Relaxed structures: I41/amd BaCu2O2(001) on Cmc21 BaMgF4(010)

3 cells of BaCu2O2(001) on 4 of BaMgF4(010), with [100] along [001]; the film is strained by +1.3% and −3.8% in the plane and +1.4% along its normal. The learned potential PET-MAD placed the film on the substrate, for up to three pairs of terminations. DFT then relaxed up to 6 Å on each side of the interface, with the rest of the substrate held and the rest of the film rigid, and the same atoms of each slab alone.

The interface (48 Ba, 48 Cu, 96 F, 24 Mg and 48 O atoms), relaxed in r2SCAN+rVV10:
264
Lattice="0 5.7646 0 -16.434 0 0 0 0 53.76" pbc="T T F"
F -14.38 4.315 6.87
F -10.271 4.315 6.87
F -6.163 4.315 6.87
F -2.054 4.315 6.87
F -14.38 1.431 7.246
F -10.271 1.431 7.246
F -6.163 1.431 7.246
F -2.054 1.431 7.246
Ba -12.328 2.891 7.734
Ba -8.22 2.891 7.734
Ba -4.111 2.891 7.734
Ba -0.003 2.891 7.734
Mg -14.379 5.606 8.311
Mg -10.27 5.606 8.311
Mg -6.162 5.606 8.311
Mg -2.054 5.606 8.311
F -12.326 5.572 8.482
F -8.217 5.572 8.482
F -4.109 5.572 8.482
F 0 5.572 8.482
F -14.38 3.886 9.392
F -10.272 3.886 9.392
F -6.163 3.886 9.392
F -2.055 3.886 9.392
F -14.38 0.961 9.944
F -10.271 0.961 9.944
F -6.163 0.961 9.944
F -2.054 0.961 9.944
F -12.325 2.664 10.773
F -8.216 2.664 10.773
F -4.108 2.664 10.773
F 0.001 2.664 10.773
Mg -14.378 2.69 10.915
Mg -10.27 2.69 10.915
Mg -6.161 2.69 10.915
Mg -2.053 2.69 10.915
Ba -12.325 5.752 11.743
Ba -8.217 5.752 11.743
Ba -4.109 5.752 11.743
Ba 0 5.752 11.743
F -14.38 4.199 12.102
F -10.271 4.199 12.102
F -6.163 4.199 12.102
F -2.054 4.199 12.102
F -14.38 1.515 12.47
F -10.271 1.515 12.47
F -6.163 1.515 12.47
F -2.054 1.515 12.47
F -12.325 4.397 13.992
F -8.217 4.397 13.992
F -4.109 4.397 13.992
F 0 4.397 13.992
F -12.325 1.317 14.36
F -8.217 1.317 14.36
F -4.109 1.317 14.36
F 0 1.317 14.36
Ba -14.38 2.869 14.719
Ba -10.271 2.869 14.719
Ba -6.163 2.869 14.719
Ba -2.054 2.869 14.719
Mg -12.325 5.569 15.545
Mg -8.217 5.569 15.545
Mg -4.109 5.569 15.545
Mg 0 5.569 15.545
F -14.38 5.54 15.669
F -10.271 5.54 15.669
F -6.163 5.54 15.669
F -2.054 5.54 15.669
F -12.325 3.819 16.474
F -8.217 3.819 16.474
F -4.109 3.819 16.474
F 0 3.819 16.474
F -12.325 0.937 17.11
F -8.217 0.937 17.11
F -4.109 0.937 17.11
F 0 0.937 17.11
F -14.38 2.657 17.915
F -10.271 2.657 17.915
F -6.163 2.657 17.915
F -2.054 2.657 17.915
Mg -12.325 2.687 18.039
Mg -8.217 2.687 18.039
Mg -4.109 2.687 18.039
Mg 0 2.687 18.039
Ba -14.38 5.752 18.865
Ba -10.271 5.752 18.865
Ba -6.163 5.752 18.865
Ba -2.054 5.752 18.865
F -12.325 4.199 19.224
F -8.217 4.199 19.224
F -4.109 4.199 19.224
F 0 4.199 19.224
F -12.325 1.515 19.592
F -8.217 1.515 19.592
F -4.109 1.515 19.592
F 0 1.515 19.592
F -14.38 4.397 21.114
F -10.271 4.397 21.114
F -6.163 4.397 21.114
F -2.054 4.397 21.114
F -14.38 1.317 21.482
F -10.271 1.317 21.482
F -6.163 1.317 21.482
F -2.054 1.317 21.482
Ba -8.213 2.865 21.824
Ba -0.01 2.864 21.819
Ba -12.335 2.87 21.854
Ba -4.094 2.866 21.865
F -0.001 5.557 22.65
Mg -14.443 5.57 22.674
Mg -10.23 5.574 22.668
F -8.218 5.551 22.7
Mg -6.199 5.576 22.661
Mg -1.996 5.579 22.694
F -4.111 5.535 22.829
F -12.32 5.52 22.869
F -14.449 3.801 23.603
F -6.219 3.843 23.636
F -1.988 3.829 23.662
F -10.209 3.852 23.664
F -14.397 0.953 24.229
F -10.225 0.981 24.222
F -6.23 1.006 24.191
F -2.023 1.004 24.231
F -12.321 2.712 24.967
F -4.099 2.742 25.062
Mg -14.413 2.679 25.178
Mg -10.286 2.69 25.232
Mg -6.178 2.699 25.216
F -8.232 2.691 25.337
Mg -2.001 2.694 25.28
F -16.423 2.547 25.394
Ba -12.313 5.692 25.734
Ba -4.118 5.683 25.705
Ba -8.187 5.742 26.163
F -14.39 4.222 26.356
F -6.094 4.203 26.38
F -2.078 4.254 26.435
F -10.3 4.196 26.451
F -14.153 1.542 26.73
F -5.979 1.514 26.713
Ba -0.001 0.084 26.796
F -10.364 1.469 26.754
F -2.317 1.486 26.808
O -4.388 5.561 28.502
Ba -4.203 2.804 28.554
Ba -9.109 2.921 28.727
O -8.242 5.563 28.677
Cu -6.314 5.617 28.779
Ba -14.713 2.958 28.893
O -14.985 5.67 28.922
Cu -2.593 5.73 28.901
Cu -13.18 0.078 29.053
O -1.021 2.858 29.179
O -11.939 2.929 29.314
O -6.596 2.785 29.466
Cu -1.199 1.423 30.252
Cu -1.183 4.296 30.253
Cu -11.969 1.546 30.462
Cu -11.979 4.314 30.456
Cu -6.555 1.456 30.679
Cu -6.567 4.095 30.722
Ba -9.217 5.742 31.327
O -1.17 5.744 31.381
O -12 0.045 31.499
O -3.842 2.797 31.542
O -9.363 2.856 31.526
Ba -14.897 0.019 31.567
O -14.824 2.897 31.586
Ba -3.932 5.677 31.557
O -6.585 5.675 31.659
Cu -7.965 2.847 32.745
Cu -5.244 2.819 32.75
Cu -2.482 2.825 32.758
Cu -16.186 2.872 32.805
Cu -13.441 2.876 32.783
Cu -10.726 2.859 32.752
O -12.084 2.848 34.003
O -6.606 2.848 34.003
O -1.128 2.848 34.003
Ba -12.081 5.733 34.069
Ba -6.603 5.733 34.069
Ba -1.125 5.733 34.069
O -14.822 5.727 34.199
O -9.344 5.727 34.199
O -3.865 5.727 34.199
Cu -14.82 1.401 35.342
Cu -9.342 1.401 35.342
Cu -3.864 1.401 35.342
Cu -14.819 4.283 35.333
Cu -9.341 4.283 35.333
Cu -3.863 4.283 35.333
O -14.821 2.846 36.476
O -9.343 2.846 36.476
O -3.865 2.846 36.476
Ba -12.083 2.852 36.604
Ba -6.605 2.852 36.604
Ba -1.127 2.852 36.604
O -12.084 5.74 36.669
O -6.606 5.74 36.669
O -1.128 5.74 36.669
Cu -16.192 5.736 37.876
Cu -13.454 5.734 37.877
Cu -10.714 5.736 37.876
Cu -7.976 5.734 37.877
Cu -5.236 5.736 37.876
Cu -2.498 5.734 37.877
Ba -14.82 2.85 39.15
Ba -9.342 2.85 39.15
Ba -3.864 2.85 39.15
O -14.823 5.73 39.084
O -9.345 5.73 39.084
O -3.867 5.73 39.084
O -12.082 2.845 39.28
O -6.604 2.845 39.28
O -1.127 2.845 39.28
Cu -12.08 1.401 40.414
Cu -6.602 1.401 40.414
Cu -1.124 1.401 40.414
Cu -12.081 4.283 40.423
Cu -6.603 4.283 40.423
Cu -1.125 4.283 40.423
O -12.082 5.728 41.557
O -6.604 5.728 41.557
O -1.126 5.728 41.557
Ba -14.822 5.734 41.685
Ba -9.344 5.734 41.685
Ba -3.866 5.734 41.685
O -14.823 2.858 41.751
O -9.345 2.858 41.751
O -3.867 2.858 41.751
Cu -16.172 2.855 43.006
Cu -13.473 2.855 43.01
Cu -10.694 2.855 43.006
Cu -7.995 2.855 43.01
Cu -5.216 2.855 43.006
Cu -2.517 2.855 43.01
O -12.08 2.847 44.218
O -6.602 2.847 44.218
O -1.124 2.847 44.218
O -14.766 5.73 44.213
O -9.288 5.73 44.213
O -3.81 5.73 44.213
Ba -12.08 5.733 44.27
Ba -6.603 5.733 44.27
Ba -1.125 5.733 44.27
Cu -14.798 1.487 45.249
Cu -9.32 1.487 45.249
Cu -3.842 1.487 45.249
Cu -14.797 4.211 45.249
Cu -9.319 4.211 45.249
Cu -3.841 4.211 45.249
O -14.801 2.849 46.446
O -9.323 2.849 46.446
O -3.845 2.849 46.446
Ba -12.136 2.846 46.93
Ba -6.658 2.846 46.93
Ba -1.181 2.846 46.93
Cu -15.736 5.73 46.865
O -12.064 5.712 46.862
Cu -10.258 5.73 46.865
O -6.586 5.712 46.862
Cu -4.78 5.73 46.865
O -1.108 5.712 46.862

The strained slab of I41/amd BaCu2O2(001) alone (24 Ba, 48 Cu and 48 O atoms), relaxed in r2SCAN+rVV10:
120
Lattice="0 5.7646 0 -16.434 0 0 0 0 32" pbc="T T F"
Cu -6.406 5.603 6.887
O -4.488 5.668 6.899
Ba -4.156 2.803 6.99
Ba -14.886 2.918 7.016
Ba -9.05 3.037 6.96
O -14.835 5.489 7.047
Cu -2.668 5.687 7.003
Cu -13.077 0.042 7.076
O -8.26 5.435 7.14
O -1.227 2.829 7.313
O -11.938 2.896 7.413
O -6.582 2.754 7.606
Cu -1.261 1.381 8.391
Cu -1.251 4.272 8.401
Cu -11.98 1.513 8.562
Cu -11.986 4.274 8.588
Cu -6.58 1.436 8.845
Cu -6.595 4.078 8.884
Ba -9.263 0.015 9.549
O -1.156 5.713 9.522
O -12.018 0.024 9.634
O -3.842 2.791 9.696
O -14.839 2.874 9.699
O -9.356 2.894 9.682
Ba -14.858 5.757 9.656
O -6.561 5.658 9.821
Ba -3.936 5.679 9.753
Cu -5.256 2.817 10.899
Cu -2.487 2.823 10.921
Cu -16.195 2.86 10.936
Cu -13.448 2.865 10.915
Cu -10.73 2.875 10.903
Cu -7.966 2.863 10.9
O -12.088 2.848 12.155
O -6.61 2.848 12.155
O -1.132 2.848 12.155
Ba -12.085 5.733 12.22
Ba -6.607 5.733 12.22
Ba -1.129 5.733 12.22
O -14.825 5.727 12.351
O -9.347 5.727 12.351
O -3.869 5.727 12.351
Cu -14.824 1.401 13.494
Cu -9.346 1.401 13.494
Cu -3.868 1.401 13.494
Cu -14.823 4.284 13.485
Cu -9.345 4.284 13.485
Cu -3.867 4.284 13.485
O -14.825 2.846 14.628
O -9.347 2.846 14.628
O -3.869 2.846 14.628
Ba -12.086 2.852 14.756
Ba -6.608 2.852 14.756
Ba -1.131 2.852 14.756
O -12.088 5.741 14.821
O -6.609 5.741 14.821
O -1.131 5.741 14.821
Cu -16.195 5.737 16.028
Cu -13.458 5.734 16.029
Cu -10.717 5.737 16.028
Cu -7.98 5.734 16.029
Cu -5.24 5.737 16.028
Cu -2.502 5.734 16.029
O -14.827 5.73 17.236
O -9.349 5.73 17.236
O -3.871 5.73 17.236
Ba -14.824 2.851 17.302
Ba -9.346 2.851 17.302
Ba -3.868 2.851 17.302
O -12.086 2.845 17.432
O -6.608 2.845 17.432
O -1.13 2.845 17.432
Cu -12.084 1.401 18.566
Cu -6.606 1.401 18.566
Cu -1.128 1.401 18.566
Cu -12.085 4.283 18.575
Cu -6.607 4.283 18.575
Cu -1.129 4.283 18.575
O -12.086 5.729 19.709
O -6.608 5.729 19.709
O -1.13 5.729 19.709
Ba -14.825 5.735 19.837
Ba -9.347 5.735 19.837
Ba -3.87 5.735 19.837
O -14.826 2.859 19.902
O -9.348 2.859 19.902
O -3.87 2.859 19.902
Cu -16.176 2.855 21.158
Cu -13.476 2.855 21.162
Cu -10.698 2.855 21.158
Cu -7.999 2.855 21.162
Cu -5.22 2.855 21.158
Cu -2.521 2.855 21.162
O -12.084 2.848 22.37
O -6.606 2.848 22.37
O -1.128 2.848 22.37
O -14.77 5.731 22.365
Ba -12.084 5.733 22.422
O -9.292 5.731 22.365
Ba -6.606 5.733 22.422
O -3.814 5.731 22.365
Ba -1.128 5.733 22.422
Cu -14.802 1.487 23.401
Cu -9.324 1.487 23.401
Cu -3.846 1.487 23.401
Cu -14.8 4.211 23.401
Cu -9.322 4.211 23.401
Cu -3.845 4.211 23.401
O -14.805 2.849 24.598
O -9.327 2.849 24.598
O -3.849 2.849 24.598
Cu -15.74 5.731 25.017
O -12.068 5.712 25.014
Cu -10.262 5.731 25.017
O -6.59 5.712 25.014
Cu -4.784 5.731 25.017
O -1.112 5.712 25.014
Ba -12.14 2.847 25.082
Ba -6.662 2.847 25.082
Ba -1.184 2.847 25.082
